Relaxed crystal structures

UAlGe2 (P4/mmm), relaxed in revTPSS:
{"group": "P4/mmm", "cell": {"a": 4.257, "c": 3.965}, "sites": [["U", "1a", 0, 0, 0], ["Al", "1c", 0.5, 0.5, 0], ["Ge", "2e", 0, 0.5, 0.5]]}
